Relaxed structures from a DFT study of the aqueous cleavage of the Si-Ge bond of SiH2(OH)-Ge(SiH3)3 (a cluster model of SiGe) by HF; 3 further explicit waters

They can include metastable forms and fragments. Learned potentials proposed many of the starting structures.

The reactants' complex (1 F, 1 Ge, 19 H, 4 O and 4 Si atoms, singlet), relaxed in B3LYP-D4 in a continuum of water:
29
pbc="F F F"
O -1.305 1.455 -0.999
Si -2.162 0.062 -0.701
Ge -0.876 -1.451 0.636
Si -1.571 -3.706 0.252
Si -1.123 -0.938 2.958
Si 1.424 -1.212 0.026
F 2.361 3.362 0.249
O 0.677 1.389 -2.903
O 2.935 2.157 -1.744
O -0.161 2.705 1.046
H -0.883 1.926 -0.221
H -2.44 -0.528 -2.034
H -3.456 0.371 -0.036
H -0.783 -4.641 1.096
H -1.371 -4.072 -1.175
H -3.011 -3.872 0.584
H -2.545 -1.068 3.37
H -0.303 -1.855 3.792
H -0.683 0.458 3.227
H 1.924 0.13 0.418
H 2.253 -2.241 0.708
H 1.592 -1.371 -1.442
H 0.764 2.929 0.802
H 0.73 0.463 -3.187
H 2.094 1.83 -2.185
H -0.048 1.409 -2.232
H 3.439 1.36 -1.513
H -0.085 2.117 1.815
H 2.614 2.832 -0.604

The products' complex (1 F, 1 Ge, 19 H, 4 O and 4 Si atoms, singlet), relaxed in B3LYP-D4 in a continuum of water:
29
pbc="F F F"
O 1.125 -1.111 1.638
Si 0.572 -2.635 1.698
Ge -1.018 0.532 -1.081
Si -2.564 -0.252 0.567
Si -2.239 1.829 -2.681
Si 0.113 -1.219 -2.255
F -0.511 -2.886 0.508
O 3.148 -0.157 0.301
O 0.613 1.381 2.726
O 2.453 2.403 0.943
H 1.909 -0.822 1.068
H 1.641 -3.626 1.469
H -0.17 -2.819 2.957
H -3.548 0.824 0.863
H -3.308 -1.427 0.046
H -1.901 -0.624 1.841
H -3.267 0.984 -3.346
H -2.93 2.97 -2.024
H -1.334 2.37 -3.73
H 1.281 -1.743 -1.506
H 0.606 -0.689 -3.556
H -0.825 -2.333 -2.541
H 0.655 0.456 2.392
H 2.959 0.808 0.434
H 3.091 -0.304 -0.656
H -0.293 1.674 2.55
H 1.97 2.818 0.212
H 0.02 1.465 -0.422
H 1.75 2.13 1.584

An intermediate (1 F, 1 Ge, 19 H, 4 O and 4 Si atoms, singlet), relaxed in B3LYP-D4 in a continuum of water:
29
pbc="F F F"
O -0.529 1.832 -0.217
Si -1.572 0.988 1.44
Ge -0.275 -1.022 1.263
Si 1.758 -0.76 2.496
Si 0.269 -1.725 -0.955
Si -1.486 -2.79 2.328
F -2.512 0.464 2.768
O 1.503 1.582 -3.325
O -1.231 1.229 -2.801
O 2.13 1.862 -0.665
H -0.841 1.584 -1.121
H -2.711 1.207 0.524
H -0.958 2.141 2.134
H 1.457 -0.551 3.938
H 2.615 -1.97 2.376
H 2.538 0.409 2.014
H -0.922 -1.645 -1.843
H 1.348 -0.899 -1.55
H 0.728 -3.14 -0.931
H -1.616 -2.542 3.789
H -2.854 -2.917 1.758
H -0.795 -4.096 2.147
H 2.015 1.78 -1.645
H 0.541 1.405 -3.232
H 1.87 0.772 -3.711
H -1.629 0.357 -2.96
H -1.831 1.864 -3.222
H 2.528 2.734 -0.527
H 0.465 1.846 -0.269

An intermediate (1 F, 1 Ge, 19 H, 4 O and 4 Si atoms, singlet), relaxed in B3LYP-D4 in a continuum of water:
29
pbc="F F F"
O 1.408 1.073 -0.179
Si -0.209 1.632 -0.215
Ge -1.004 -0.488 -1.479
Si -3.347 -0.381 -1.975
Si -0.863 -2.464 -0.126
Si -0.059 -1.183 -3.571
F 0.314 3.03 0.705
O 1.582 -1.338 3.062
O 1.52 2.913 3.11
O 2.597 0.83 2.091
H 1.577 0.27 -0.693
H -0.664 2.493 -1.333
H -1.148 1.243 0.868
H -4.147 -0.079 -0.752
H -3.649 0.701 -2.957
H -3.907 -1.64 -2.547
H -1.321 -3.725 -0.781
H 0.54 -2.712 0.326
H -1.673 -2.316 1.119
H 1.399 -1.47 -3.445
H -0.683 -2.411 -4.147
H -0.191 -0.117 -4.607
H 1.024 3.114 2.283
H 0.677 -1.193 3.384
H 1.488 -1.992 2.348
H 2.126 3.661 3.24
H 2.179 0.919 1.161
H 2.195 -0.016 2.503
H 2.24 1.646 2.607

An intermediate (1 F, 1 Ge, 19 H, 4 O and 4 Si atoms, singlet), relaxed in B3LYP-D4 in a continuum of water:
29
pbc="F F F"
O 0.2 -1.309 -2.001
Si -0.298 -2.689 -1.277
Ge -0.783 1.15 0.083
Si -1.207 0.007 2.161
Si -0.779 3.385 0.971
Si -3.043 1.138 -0.74
F 0.702 -3.032 -0.029
O 2.476 -1.385 1.505
O 2.841 -0.555 -2.444
O 2.47 0.536 -0.174
H 0.016 -0.456 -1.519
H -0.139 -3.787 -2.242
H -1.639 -2.559 -0.684
H -1.542 -1.434 1.944
H -2.308 0.544 3.02
H 0.008 -0.002 3.035
H 0.414 3.628 1.839
H -1.963 3.763 1.803
H -0.705 4.416 -0.108
H -4.09 1.618 0.214
H -3.474 -0.233 -1.153
H -3.196 1.99 -1.959
H 1.951 -0.971 -2.492
H 2.5 -0.223 0.53
H 2.063 -1.112 2.341
H 3.472 -1.293 -2.419
H 1.86 -2.034 1.118
H 1.496 0.792 -0.232
H 2.697 0.106 -1.091
